Relaxed structures from a DFT study of Al on Ga's site at the threading screw (c-type) dislocation in GaN (P63mc)

They can include metastable forms and reference structures, such as a clean host or a free molecule. Learned potentials proposed many of the starting structures, and made any amorphous part.

The defect in the dipole's cell (AlGa335N336), relaxed in r2SCAN:
672
Lattice="17.5781 -19.2567 2.5678 20.6375 19.2567 -2.5087 0 0 10.3674" pbc="T T T"
N 15.38 13.302 -1.388
N 16.966 10.536 -1.337
N 23.313 10.563 -1.304
N 24.895 13.328 -1.293
N 20.138 10.554 -1.242
N 18.545 13.315 -1.187
N 21.721 13.325 -1.16
N 23.291 16.093 -0.991
Ga 13.75 8.7 -0.915
Ga 26.522 8.727 -0.89
N 20.114 16.085 -0.946
Ga 15.346 11.454 -0.797
Ga 15.344 5.95 -0.657
Ga 24.922 5.987 -0.678
Ga 16.941 8.704 -0.682
Ga 23.329 8.728 -0.668
Ga 24.926 11.476 -0.733
Ga 20.135 8.719 -0.597
Ga 18.535 11.462 -0.617
Ga 21.731 11.471 -0.597
Ga 16.933 14.211 -0.57
Ga 18.541 5.964 -0.508
Ga 21.732 5.979 -0.511
Ga 20.126 14.213 -0.459
Ga 23.321 14.222 -0.51
N 4.247 3.24 -0.251
Ga 16.953 3.213 -0.326
Ga 20.143 3.225 -0.276
Ga 23.324 3.244 -0.342
Ga 18.515 16.956 -0.239
Ga 21.703 16.965 -0.225
Ga 12.197 0.461 0.02
Ga 15.385 0.467 -0.008
Ga 18.568 0.47 0.006
Ga 21.739 0.483 0.017
Ga 24.882 0.516 -0.005
N 32.809 3.209 -0.001
N 7.494 3.23 0.058
N 9.263 0.388 0.234
Ga 2.631 2.288 0.231
Ga 23.385 -2.263 0.386
Ga 34.453 2.25 0.38
Ga 5.827 2.287 0.352
N 28.252 -3.169 0.49
Ga 13.825 -2.284 0.481
N 9.052 5.951 0.502
N 31.229 5.96 0.472
Ga 26.565 -2.236 0.623
Ga 31.258 2.229 0.639
N 29.585 3.2 0.64
N 10.62 8.706 0.697
N 29.657 8.728 0.733
Ga 24.982 -5.015 0.787
N 8.947 -3.147 0.774
N 10.739 3.214 0.808
Ga 32.87 5.011 0.847
N 7.43 -5.926 0.917
Ga 12.243 -5.024 0.906
Ga 10.634 -2.244 0.936
Ga 9.05 2.385 0.872
Ga 7.394 5.032 0.872
N 28.067 5.96 0.927
N 12.222 5.946 0.972
N 13.793 8.699 1.041
Ga 10.65 -7.772 1.139
Ga 26.569 -7.781 1.082
N 26.487 8.729 1.066
Ga 28.152 -4.998 1.191
N 31.379 -3.168 1.151
Ga 8.986 7.78 1.15
N 15.391 11.443 1.156
N 24.9 11.495 1.222
N 5.813 -3.164 1.314
N 26.497 3.173 1.339
Ga 29.715 5.012 1.308
N 15.372 5.921 1.3
N 24.904 5.955 1.277
N 16.964 8.689 1.272
N 23.314 8.721 1.287
N 18.553 11.467 1.337
Ga 29.74 -7.788 1.448
Ga 9.063 -4.986 1.361
N 13.8 3.137 1.439
Ga 10.582 5.025 1.391
N 18.552 5.934 1.447
N 21.73 5.949 1.443
N 20.138 8.708 1.357
N 21.725 11.481 1.357
N 16.975 14.229 1.385
N 23.309 14.252 1.445
Ga 7.478 -7.772 1.496
N 34.519 -3.17 1.521
Ga 29.734 -2.206 1.538
Ga 12.163 7.788 1.538
Ga 28.116 7.798 1.542
N 20.137 14.238 1.495
N 16.972 3.166 1.632
N 23.333 3.184 1.615
Ga 13.756 10.538 1.649
Ga 31.327 -5.035 1.687
N 7.161 -0.371 1.662
N 28.249 0.357 1.722
N 20.153 3.18 1.68
Ga 26.523 10.564 1.714
N 18.545 16.994 1.716
N 21.712 17.002 1.73
Ga 5.876 -5.032 1.783
N 4.162 -0.39 1.805
N 32.877 -0.374 1.821
Ga 28.129 2.293 1.84
Ga 26.53 5.054 1.813
Ga 15.347 7.783 1.841
Ga 24.931 7.81 1.846
Ga 15.369 13.257 1.843
Ga 7.396 -2.253 1.887
N 1.02 -0.409 1.853
N 36.064 -0.412 1.921
N 15.414 0.395 1.948
Ga 13.751 5.028 1.869
Ga 16.95 10.528 1.894
Ga 23.334 10.56 1.926
Ga 24.929 13.318 1.935
N 29.539 -0.284 2.05
N 12.251 0.29 1.975
N 18.589 0.418 1.962
N 21.776 0.426 1.974
N 24.979 0.414 1.959
Ga 18.544 7.792 1.998
Ga 21.738 7.806 2.001
Ga 20.139 10.548 1.988
Ga 18.541 13.29 2.042
Ga 32.901 -2.292 2.147
Ga 12.23 2.219 2.054
Ga 16.949 5.042 2.098
Ga 23.338 5.06 2.084
Ga 21.733 13.303 2.069
N 18.607 -16.024 2.25
Ga 4.248 -2.279 2.187
N 2.618 2.351 2.187
Ga 20.145 5.052 2.163
Ga 23.321 16.057 2.236
N 15.391 -16.037 2.304
N 17.017 -2.337 2.278
N 20.21 -2.326 2.263
N 23.414 -2.321 2.346
Ga 8.805 0.343 2.308
Ga 15.381 2.288 2.318
Ga 24.94 2.315 2.284
N 34.442 2.337 2.34
N 5.804 2.38 2.302
Ga 20.126 16.042 2.281
N 13.837 -2.362 2.433
Ga 18.564 2.3 2.398
Ga 21.752 2.309 2.397
N 16.998 -13.294 2.501
N 20.211 -13.285 2.509
N 18.614 -5.072 2.485
N 21.813 -5.062 2.535
N 18.607 -10.551 2.605
N 17.01 -7.815 2.629
N 20.213 -7.807 2.617
N 15.419 -5.082 2.583
N 26.649 -2.337 2.601
Ga 2.599 0.462 2.588
Ga 5.716 0.474 2.583
N 31.235 2.413 2.63
N 13.788 -13.296 2.651
N 23.425 -13.289 2.691
N 15.402 -10.556 2.682
N 21.815 -10.546 2.684
N 25.012 -5.048 2.743
Ga 17.006 -0.454 2.7
Ga 20.184 -0.445 2.704
Ga 23.373 -0.431 2.733
Ga 34.474 0.435 2.682
Ga 31.372 0.534 2.68
Ga 37.652 0.452 2.667
Ga 17.012 -16.976 2.801
N 13.812 -7.818 2.793
N 23.415 -7.799 2.757
Ga 13.846 -0.46 2.752
Ga 26.581 -0.425 2.758
N 8.964 2.27 2.828
N 7.423 5.061 2.826
N 32.847 5.073 2.804
N 12.199 -10.542 2.907
N 25.017 -10.549 2.917
N 12.232 -5.092 2.859
N 10.679 -2.422 2.897
N 26.604 -7.796 3.039
Ga 18.617 -3.202 2.978
Ga 21.805 -3.189 3.016
Ga 4.202 3.213 2.975
Ga 15.414 -14.234 3.123
Ga 18.606 -14.223 3.058
Ga 21.793 -14.22 3.146
N 10.609 -7.774 3.096
N 28.204 -5.06 3.15
Ga 15.444 -3.211 3.066
Ga 10.716 -0.536 3.106
N 9.033 7.769 3.108
Ga 17.015 -11.475 3.235
Ga 20.202 -11.466 3.239
Ga 17.028 -5.963 3.203
Ga 20.21 -5.952 3.182
Ga 25.004 -3.165 3.193
Ga 32.873 3.192 3.222
Ga 15.43 -8.723 3.34
Ga 18.614 -8.714 3.255
Ga 21.798 -8.706 3.323
Ga 23.393 -5.941 3.313
N 9.01 -4.993 3.322
Ga 7.377 3.18 3.27
N 29.634 5.028 3.269
Ga 13.826 -11.475 3.385
Ga 23.385 -11.467 3.402
N 29.787 -7.796 3.405
Ga 13.853 -5.976 3.382
Ga 12.302 -3.242 3.363
N 10.628 4.972 3.353
Ga 24.976 -8.71 3.539
N 7.434 -7.756 3.453
N 29.933 -2.483 3.482
N 12.205 7.754 3.496
N 28.069 7.793 3.499
Ga 12.239 -8.708 3.567
Ga 26.559 -5.949 3.609
N 31.417 -5.085 3.637
N 13.791 10.531 3.605
Ga 10.65 -11.472 3.678
Ga 10.655 -5.936 3.724
N 5.845 -4.981 3.741
Ga 28.195 -3.232 3.715
Ga 8.98 5.927 3.726
Ga 31.29 5.941 3.697
N 26.488 10.563 3.67
N 7.429 -2.172 3.846
N 27.956 2.252 3.795
N 13.796 4.987 3.826
N 26.462 5.042 3.768
N 15.377 7.765 3.796
N 24.896 7.803 3.801
N 16.966 10.537 3.847
N 15.379 13.303 3.796
Ga 9.064 -8.698 3.899
Ga 28.151 -8.712 3.871
Ga 29.631 3.206 3.877
Ga 10.574 8.702 3.924
N 20.138 10.555 3.942
N 23.313 10.563 3.88
N 24.895 13.328 3.891
Ga 29.75 -5.966 4.037
Ga 9.079 -3.166 3.979
N 12.242 2.177 3.999
Ga 10.566 3.139 4
N 23.305 5.04 4.037
N 18.553 7.781 3.951
N 21.725 7.796 3.954
Ga 29.703 8.717 3.96
N 18.543 13.317 3.997
N 21.72 13.325 4.023
Ga 7.478 -5.932 4.144
N 32.985 -2.261 4.093
N 4.254 -2.233 4.143
Ga 29.729 -0.701 4.123
N 16.967 5.013 4.053
N 20.14 5.028 4.116
N 24.873 2.283 4.235
Ga 12.154 5.933 4.199
Ga 28.108 5.969 4.156
N 20.113 16.085 4.237
N 23.291 16.093 4.193
N 15.383 2.247 4.272
Ga 13.75 8.7 4.268
Ga 26.522 8.727 4.294
Ga 31.392 -3.303 4.401
N 18.559 2.265 4.352
N 21.727 2.276 4.351
Ga 15.346 11.455 4.386
Ga 5.895 -3.176 4.539
N 2.642 0.501 4.541
N 5.848 0.535 4.516
Ga 15.344 5.951 4.526
Ga 24.922 5.987 4.506
Ga 16.941 8.704 4.502
Ga 23.329 8.728 4.516
Ga 24.926 11.476 4.451
N 31.31 0.406 4.636
N 34.491 0.479 4.637
N 37.67 0.49 4.621
Ga 26.505 3.254 4.566
Ga 20.135 8.719 4.587
Ga 18.535 11.463 4.567
Ga 21.731 11.471 4.587
Ga 16.931 14.213 4.614
Ga 34.519 -3.225 4.748
N 13.777 -0.509 4.708
N 16.978 -0.491 4.655
N 20.159 -0.482 4.658
N 23.316 -0.477 4.686
N 26.403 -0.477 4.718
Ga 13.743 3.2 4.661
Ga 18.541 5.964 4.676
Ga 21.732 5.979 4.672
Ga 20.126 14.214 4.725
Ga 23.321 14.222 4.674
N 17.004 -16.918 4.758
Ga 23.324 3.244 4.842
N 18.602 -3.227 4.934
Ga 7.505 -0.403 4.901
Ga 28.011 0.509 4.927
N 4.248 3.241 4.932
Ga 16.953 3.213 4.858
Ga 20.143 3.226 4.908
Ga 18.515 16.958 4.945
N 18.604 -14.176 5.013
N 15.394 -3.233 5.022
N 21.808 -3.221 4.973
Ga 4.256 -0.449 5.038
Ga 21.702 16.965 4.959
N 15.403 -14.185 5.079
N 21.802 -14.166 5.1
N 20.215 -5.964 5.137
Ga 1.054 -0.461 5.082
Ga 32.891 -0.506 5.081
Ga 36.082 -0.474 5.148
N 10.464 -0.406 5.087
N 17.006 -11.445 5.189
N 20.209 -11.438 5.192
N 18.611 -8.704 5.209
N 17.007 -5.968 5.157
N 25.021 -3.214 5.154
Ga 12.198 0.461 5.204
Ga 15.385 0.467 5.176
Ga 18.568 0.47 5.19
Ga 21.738 0.484 5.2
Ga 24.88 0.517 5.179
N 7.495 3.23 5.242
N 32.808 3.205 5.186
N 13.804 -11.447 5.34
N 15.405 -8.707 5.294
N 21.817 -8.703 5.277
N 13.797 -5.965 5.338
N 23.423 -5.961 5.27
N 12.168 -3.207 5.326
N 23.412 -11.447 5.356
N 9.263 0.388 5.418
Ga 2.632 2.288 5.414
Ga 15.413 -16.065 5.53
Ga 18.6 -16.051 5.477
N 12.199 -8.705 5.524
N 25.019 -8.715 5.496
Ga 17.008 -2.285 5.507
Ga 20.196 -2.279 5.49
Ga 5.827 2.287 5.536
N 10.607 -11.467 5.635
N 26.624 -5.954 5.569
Ga 23.385 -2.263 5.57
Ga 34.456 2.254 5.567
Ga 17.01 -13.306 5.729
Ga 20.194 -13.296 5.738
N 10.591 -5.936 5.684
Ga 18.612 -5.035 5.714
N 28.253 -3.166 5.675
Ga 13.825 -2.284 5.665
N 9.053 5.952 5.686
N 31.229 5.961 5.655
Ga 18.607 -10.546 5.835
N 28.2 -8.725 5.829
Ga 20.205 -7.787 5.846
Ga 15.427 -5.039 5.813
Ga 21.8 -5.028 5.764
Ga 26.565 -2.236 5.806
Ga 31.254 2.232 5.829
N 29.583 3.202 5.824
Ga 13.831 -13.306 5.878
Ga 23.377 -13.301 5.917
Ga 15.423 -10.55 5.911
Ga 21.794 -10.542 5.913
N 9.02 -8.702 5.855
Ga 17.019 -7.793 5.859
N 10.621 8.707 5.881
N 29.656 8.728 5.916
Ga 13.833 -7.793 6.023
Ga 23.392 -7.784 5.985
N 29.794 -5.95 5.994
Ga 24.982 -5.015 5.971
N 8.947 -3.147 5.958
N 10.739 3.215 5.991
Ga 32.869 5.011 6.03
Ga 24.98 -10.552 6.144
Ga 12.238 -10.548 6.134
N 7.43 -5.927 6.101
Ga 12.243 -5.024 6.09
Ga 10.634 -2.244 6.12
Ga 9.05 2.385 6.056
Ga 7.394 5.033 6.056
N 28.066 5.961 6.111
N 12.222 5.946 6.156
N 13.793 8.7 6.224
N 26.487 8.729 6.25
Ga 10.65 -7.772 6.322
Ga 26.569 -7.78 6.266
N 31.383 -3.16 6.335
Ga 8.987 7.781 6.334
N 15.391 11.445 6.34
Ga 28.153 -4.996 6.375
N 24.9 11.496 6.406
Ga 9.063 -4.986 6.545
N 5.813 -3.164 6.498
N 26.495 3.174 6.523
Ga 29.713 5.014 6.492
N 15.372 5.922 6.484
N 24.903 5.955 6.461
N 16.964 8.69 6.456
N 20.138 8.709 6.541
N 23.314 8.722 6.47
N 18.551 11.47 6.521
N 21.725 11.481 6.54
Ga 29.74 -7.786 6.632
N 13.8 3.138 6.622
Ga 10.583 5.025 6.574
N 18.552 5.935 6.631
N 21.73 5.949 6.627
N 16.972 14.237 6.569
N 23.308 14.253 6.629
Ga 7.478 -7.772 6.68
N 34.512 -3.164 6.708
Ga 29.738 -2.199 6.725
Ga 12.164 7.788 6.721
Ga 28.116 7.799 6.726
N 20.137 14.239 6.678
N 7.162 -0.371 6.846
N 16.972 3.166 6.815
N 23.332 3.184 6.799
Ga 13.757 10.539 6.832
Ga 31.328 -5.029 6.871
N 28.25 0.359 6.908
N 20.153 3.18 6.864
Ga 26.523 10.564 6.897
N 18.546 16.996 6.897
N 21.711 17.002 6.914
Ga 5.876 -5.032 6.967
N 1.02 -0.409 7.037
N 4.162 -0.39 6.989
N 32.874 -0.372 7.047
Ga 28.127 2.294 7.024
Ga 26.53 5.055 6.997
Ga 15.347 7.784 7.024
Ga 24.931 7.81 7.03
Ga 15.369 13.26 7.027
Ga 7.396 -2.253 7.071
N 36.061 -0.41 7.107
N 15.414 0.395 7.132
N 18.589 0.418 7.146
N 24.978 0.415 7.143
Ga 13.751 5.028 7.053
Ga 16.95 10.529 7.077
Ga 23.333 10.56 7.109
Ga 24.928 13.318 7.119
N 29.541 -0.279 7.237
N 12.251 0.29 7.159
N 21.775 0.426 7.158
Ga 12.23 2.219 7.238
Ga 18.544 7.792 7.181
Ga 21.737 7.806 7.185
Ga 20.138 10.55 7.172
Ga 18.539 13.294 7.226
Ga 16.949 5.042 7.282
Ga 20.145 5.052 7.347
Ga 23.337 5.06 7.267
Ga 21.732 13.303 7.252
N 18.609 -16.024 7.433
Ga 4.248 -2.279 7.37
N 20.21 -2.326 7.447
Ga 32.901 -2.285 7.353
N 2.619 2.351 7.371
Ga 23.32 16.058 7.42
N 15.393 -16.034 7.488
N 17.017 -2.337 7.462
N 23.415 -2.321 7.529
Ga 8.805 0.343 7.492
Ga 15.381 2.288 7.501
Ga 24.94 2.315 7.468
N 34.443 2.335 7.53
N 5.804 2.38 7.485
Ga 20.125 16.043 7.465
N 13.837 -2.362 7.616
Ga 18.564 2.3 7.581
Ga 21.751 2.31 7.581
N 16.999 -13.292 7.685
N 20.211 -13.285 7.693
N 18.614 -5.072 7.669
N 21.813 -5.062 7.719
N 13.788 -13.296 7.835
N 18.608 -10.55 7.789
N 17.01 -7.815 7.813
N 20.213 -7.807 7.8
N 15.419 -5.082 7.767
N 26.649 -2.337 7.785
Ga 2.599 0.462 7.772
Ga 5.716 0.474 7.767
Ga 37.651 0.452 7.85
N 31.231 2.418 7.823
N 23.425 -13.288 7.874
N 15.402 -10.556 7.866
N 21.816 -10.545 7.867
N 23.415 -7.799 7.94
N 25.012 -5.048 7.927
Ga 13.845 -0.46 7.936
Ga 17.006 -0.453 7.884
Ga 20.184 -0.445 7.888
Ga 23.373 -0.431 7.917
Ga 26.581 -0.425 7.94
Ga 34.474 0.436 7.881
Ga 31.369 0.541 7.88
Ga 17.014 -16.976 7.984
N 13.812 -7.818 7.977
N 12.232 -5.092 8.042
N 8.964 2.27 8.011
N 7.423 5.061 8.009
N 32.847 5.075 7.986
N 12.199 -10.541 8.091
N 25.017 -10.549 8.101
N 10.679 -2.422 8.08
Ga 18.606 -14.222 8.242
N 26.604 -7.795 8.223
Ga 15.444 -3.211 8.25
Ga 18.617 -3.202 8.162
Ga 21.805 -3.189 8.2
Ga 4.202 3.213 8.158
Ga 15.415 -14.232 8.307
Ga 21.793 -14.22 8.33
N 10.609 -7.773 8.28
N 28.205 -5.058 8.334
Ga 10.716 -0.536 8.29
N 9.033 7.769 8.292
Ga 17.015 -11.474 8.419
Ga 20.202 -11.466 8.422
Ga 18.614 -8.714 8.439
Ga 17.028 -5.963 8.386
Ga 20.21 -5.952 8.366
Ga 25.004 -3.164 8.376
Ga 32.873 3.196 8.406
Ga 15.43 -8.723 8.523
Ga 21.798 -8.706 8.507
Ga 23.393 -5.941 8.496
N 9.01 -4.993 8.506
Ga 12.302 -3.242 8.546
Ga 7.377 3.18 8.454
N 10.628 4.972 8.537
N 29.633 5.031 8.453
Ga 13.826 -11.475 8.568
Ga 23.385 -11.466 8.586
N 7.434 -7.756 8.637
N 29.788 -7.793 8.589
Ga 13.853 -5.976 8.565
Ga 24.977 -8.709 8.723
N 29.935 -2.478 8.668
N 12.205 7.754 8.68
N 28.069 7.794 8.683
Ga 12.239 -8.708 8.751
Ga 26.561 -5.948 8.793
N 31.421 -5.077 8.821
N 13.792 10.53 8.788
Ga 10.65 -11.472 8.861
Ga 10.655 -5.936 8.908
N 5.844 -4.981 8.925
Ga 28.198 -3.229 8.898
Ga 8.98 5.927 8.91
Ga 31.29 5.942 8.881
N 26.488 10.563 8.853
N 7.428 -2.172 9.03
N 27.956 2.253 8.978
N 13.796 4.987 9.01
N 26.462 5.042 8.952
N 15.377 7.765 8.98
N 24.896 7.803 8.984
Ga 9.064 -8.698 9.082
Ga 28.152 -8.71 9.055
Ga 29.629 3.209 9.061
N 18.553 7.78 9.135
N 21.725 7.796 9.138
Ga 10.573 8.701 9.108
Ga 29.703 8.717 9.143
Ga 29.753 -5.962 9.22
Ga 9.079 -3.166 9.162
N 12.242 2.177 9.183
Ga 10.566 3.139 9.184
N 16.967 5.013 9.236
N 23.305 5.04 9.221
Ga 7.478 -5.932 9.328
N 4.253 -2.233 9.326
N 32.983 -2.211 9.313
Ga 29.743 -0.697 9.319
N 20.14 5.028 9.3
Ga 28.108 5.97 9.34
N 24.873 2.283 9.419
Ga 12.154 5.933 9.383
N 15.383 2.247 9.455
N 18.559 2.265 9.536
N 21.728 2.276 9.534
Ga 31.4 -3.293 9.586
Ga 5.895 -3.176 9.723
N 2.64 0.501 9.725
N 5.847 0.535 9.7
Ga 26.505 3.254 9.75
N 16.978 -0.491 9.839
N 20.16 -0.482 9.842
N 31.348 0.387 9.832
N 34.455 0.455 9.839
N 37.663 0.49 9.804
Ga 13.743 3.2 9.845
N 17.005 -16.918 9.941
Ga 34.515 -3.215 9.93
N 13.777 -0.509 9.892
N 23.317 -0.477 9.87
N 26.407 -0.477 9.9
N 18.602 -3.227 10.117
Ga 7.505 -0.403 10.085
Ga 28.015 0.511 10.108
N 18.604 -14.175 10.196
N 15.394 -3.233 10.206
N 21.808 -3.221 10.157
Ga 4.255 -0.449 10.222
N 15.403 -14.184 10.262
N 21.802 -14.166 10.283
N 17.007 -5.968 10.341
N 20.215 -5.963 10.321
N 25.021 -3.214 10.338
Ga 1.05 -0.461 10.265
Al 32.894 -0.489 10.273
Ga 36.074 -0.474 10.33
N 10.464 -0.406 10.27
N 17.006 -11.445 10.373
N 20.209 -11.438 10.376
N 18.611 -8.704 10.393
N 13.804 -11.446 10.524
N 23.412 -11.448 10.54
N 15.405 -8.707 10.478
N 21.817 -8.703 10.461
N 13.797 -5.965 10.522
N 23.423 -5.961 10.453
N 12.168 -3.207 10.51
Ga 15.415 -16.064 10.714
Ga 18.6 -16.051 10.661
N 12.199 -8.704 10.708
N 25.019 -8.715 10.68
Ga 17.008 -2.284 10.691
Ga 20.196 -2.279 10.674
N 10.607 -11.466 10.819
N 26.623 -5.954 10.752
Ga 17.01 -13.305 10.913
Ga 20.194 -13.296 10.922
N 10.591 -5.936 10.868
Ga 18.612 -5.035 10.898
Ga 21.8 -5.028 10.948
Ga 18.607 -10.546 11.019
N 9.02 -8.701 11.039
N 28.2 -8.725 11.012
Ga 17.019 -7.793 11.043
Ga 20.205 -7.787 11.03
Ga 15.427 -5.039 10.997
Ga 13.831 -13.305 11.061
Ga 23.377 -13.301 11.1
Ga 15.423 -10.55 11.095
Ga 21.794 -10.542 11.096
Ga 13.833 -7.793 11.207
Ga 23.392 -7.784 11.169
N 29.793 -5.952 11.177
Ga 24.98 -10.552 11.328
Ga 12.238 -10.548 11.318
